Relaxed structures: KGeF2Cl

One point defect at a time was put into KGeF2Cl: F vacancy; K interstitial; Cu interstitial. The perfect cell has 40 atoms. Its lattice was held, and the atoms relaxed.

KGeF2Cl (P21/m), relaxed in r2SCAN:
{"group": "P2_1/m", "cell": {"a": 5.568, "b": 5.945, "c": 7.029, "beta": 107.02}, "sites": [["Cl", "2e", 0.21, 0.75, 0.1665], ["F", "4f", 0.2664, 0.0315, 0.6784], ["Ge", "2e", 0.3738, 0.25, 0.8674], ["K", "2e", 0.1195, 0.25, 0.3231]]}

A neutral F vacancy in KGeF2Cl (P21/m), 40-atom cell, spin-polarized, relaxed in r2SCAN:
39
Lattice="-3.5224 5.945 -6.7154 3.5224 5.945 6.7154 7.6139 0 -6.734" pbc="T T T"
F 4.207 8.557 -9.017
Cl 6.813 1.508 -7.934
Cl 6.891 7.486 -7.877
Cl 1.3 7.431 -7.812
Ge 4.568 7.679 -7.428
Ge 5.171 4.516 -5.946
Ge 5.188 10.278 -5.886
Ge -0.335 4.459 -5.761
Cl 2.808 4.462 -5.663
K 7.426 1.49 -4.676
F 5.397 5.822 -4.678
F 5.404 3.225 -4.643
F 5.42 11.605 -4.559
F -0.097 3.157 -4.503
F -0.084 5.751 -4.495
K 2.057 7.425 -4.543
K 7.597 7.451 -4.535
F 5.428 9.047 -4.538
K 5.635 4.426 -2.262
K 4.932 10.317 -2.258
F 2.299 0.143 -2.159
F 2.23 2.753 -2.175
F 7.71 6.136 -2.173
F 7.658 8.738 -2.165
F 2.329 8.797 -2.15
K 0.07 10.439 -2.164
K 0.111 4.452 -2.118
F 2.16 6.193 -2.147
Cl 4.786 7.34 -1.065
Ge 2.453 1.469 -0.889
Ge 7.937 7.447 -0.909
Ge 2.414 7.474 -0.867
Ge 3.209 4.446 0.906
Cl 6.342 4.465 1.15
Cl 0.819 4.466 1.164
Cl 0.818 10.429 1.207
F 3.444 3.167 2.192
F 3.444 5.763 2.155
K 5.603 7.439 2.158

A neutral F vacancy in KGeF2Cl (P21/m), 40-atom cell, spin-polarized, relaxed in PBEsol:
39
Lattice="-3.4391 5.8531 -6.8236 3.4391 5.8531 6.8236 7.4045 0 -6.8271" pbc="T T T"
F 4.104 8.364 -9.129
Cl 6.721 1.485 -7.953
Cl 6.765 7.346 -7.922
Cl 1.353 7.289 -7.808
Ge 4.449 7.616 -7.457
Ge 5.027 4.482 -6.034
Ge 5.046 10.173 -5.958
Ge -0.332 4.366 -5.862
Cl 2.636 4.372 -5.839
K 7.264 1.488 -4.725
F 5.209 3.165 -4.714
F 5.18 5.786 -4.729
F -0.174 3.054 -4.577
F -0.157 5.671 -4.571
K 2.029 7.292 -4.576
K 7.45 7.35 -4.558
F -0.153 8.936 -4.585
F 5.243 8.911 -4.604
F 5.184 11.494 -4.577
K 5.412 4.344 -2.322
K 4.814 10.153 -2.291
F 2.292 0.118 -2.181
F 2.27 2.752 -2.218
K 0.083 4.361 -2.199
F 2.161 6.049 -2.184
F 7.561 6.002 -2.214
F 7.516 8.638 -2.185
F 2.303 8.675 -2.189
K 0.024 10.28 -2.234
Cl 4.741 7.225 -0.98
Ge 2.4 1.462 -0.898
Ge 2.344 7.348 -0.883
Ge 7.733 7.316 -0.917
Ge 3.136 4.377 0.929
Cl 0.709 4.422 1.054
Cl 6.083 4.383 1.067
Cl 0.695 10.265 1.076
F 3.307 5.704 2.203
K 5.548 7.309 2.23

A neutral K interstitial in KGeF2Cl (P21/m), 40-atom cell, relaxed in r2SCAN:
41
Lattice="-3.5224 5.945 -6.7154 3.5224 5.945 6.7154 7.6139 0 -6.734" pbc="T T T"
F 4.217 6.025 -8.979
F 4.053 8.589 -9.004
K 1.891 4.459 -8.89
Cl 6.851 1.336 -8.142
Cl 6.851 7.582 -8.142
Ge 4.449 7.322 -7.72
Cl 1.496 7.554 -7.594
Ge -0.525 4.459 -5.91
Ge 5.167 4.459 -5.895
Ge 4.981 10.404 -5.811
Cl 2.799 4.459 -5.538
K 7.506 1.382 -4.7
K 7.506 7.535 -4.7
F -0.312 3.192 -4.58
F 5.423 3.163 -4.631
F -0.312 5.725 -4.58
F 5.423 5.755 -4.631
F 5.376 9.11 -4.587
F 5.376 11.697 -4.587
K 1.825 7.337 -4.434
K 9.214 4.459 -2.752
K 4.705 4.459 -2.36
F 7.576 6.274 -2.288
F 7.74 8.837 -2.263
K 1.121 10.404 -2.33
F 2.668 0.449 -2.2
K 0.02 4.459 -2.216
F 2.668 8.469 -2.2
F 2.353 2.945 -2.116
F 2.353 5.972 -2.116
Ge 7.971 7.541 -1.004
Cl 5.018 7.308 -0.879
Ge 2.638 1.682 -0.752
Ge 2.638 7.236 -0.752
Ge 3.109 4.459 0.826
Cl 0.611 10.404 0.931
Cl 0.686 4.459 1.027
Cl 6.217 4.459 1.508
F 3.285 3.228 2.285
F 3.285 5.689 2.285
K 5.347 7.525 2.281

A neutral K interstitial in KGeF2Cl (P21/m), 40-atom cell, relaxed in PBEsol:
41
Lattice="-3.4391 5.8531 -6.8236 3.4391 5.8531 6.8236 7.4045 0 -6.8271" pbc="T T T"
K 1.757 4.39 -9.061
F 4.129 5.893 -9.107
Ge 4.325 7.204 -7.832
Cl 1.516 7.462 -7.55
Ge -0.521 4.39 -6.007
Ge 4.995 4.39 -5.971
Ge 4.851 10.243 -5.913
Cl 2.601 4.39 -5.733
K 7.365 1.332 -4.731
F 5.194 3.081 -4.684
F 5.194 5.698 -4.684
K 7.365 7.448 -4.731
F 5.206 8.939 -4.662
F 5.206 11.547 -4.662
F -0.384 3.111 -4.65
F -0.384 5.668 -4.65
K 1.834 7.204 -4.44
K 8.936 4.39 -2.864
K 4.686 4.39 -2.362
K 1.093 10.243 -2.4
F 7.332 2.615 -2.319
K -0.071 4.39 -2.275
F 7.332 6.164 -2.319
F 7.568 8.739 -2.284
F 2.724 0.38 -2.214
F 2.724 8.399 -2.214
F 2.328 2.896 -2.129
F 2.328 5.884 -2.129
Cl -0.664 1.274 -1.434
Cl -0.664 7.505 -1.434
Ge 7.764 7.429 -1.008
Ge 2.568 1.619 -0.749
Ge 2.568 7.161 -0.749
Cl 4.955 7.171 -0.726
Ge 3.041 4.39 0.836
Cl 0.505 10.243 0.802
Cl 0.593 4.39 0.99
Cl 5.975 4.39 1.503
F 3.163 3.141 2.298
F 3.163 5.639 2.298
K 5.273 7.429 2.384
